Relaxed structures from a DFT study of gaseous GeHBr2; name: dibromogermyl radical

They can include metastable forms and fragments. An ion may have rearranged or come apart. Learned potentials proposed many of the starting structures.

The neutral form of GeHBr2 (2 Br, 1 Ge and 1 H atoms, doublet), relaxed in ωB97X-D3(BJ):
4
pbc="F F F"
Ge -0.36 -0.148 -0.421
H 0.792 -1.041 -0.941
Br 0.411 2.01 -0.355
Br -0.842 -0.821 1.717

The cation of GeHBr2 (2 Br, 1 Ge and 1 H atoms, charge +1, singlet), relaxed in ωB97X-D3(BJ):
4
pbc="F F F"
Ge 0.095 -0.108 -0.096
H 0.916 -1.061 -0.945
Br 0.103 2.034 -0.516
Br -1.114 -0.865 1.557

The anion of GeHBr2 (2 Br, 1 Ge and 1 H atoms, charge -1, singlet), relaxed in ωB97X-D3(BJ):
4
pbc="F F F"
Ge -0.522 -0.302 -0.636
H 0.923 -0.982 -0.604
Br 0.442 1.972 -0.544
Br -0.843 -0.689 1.784
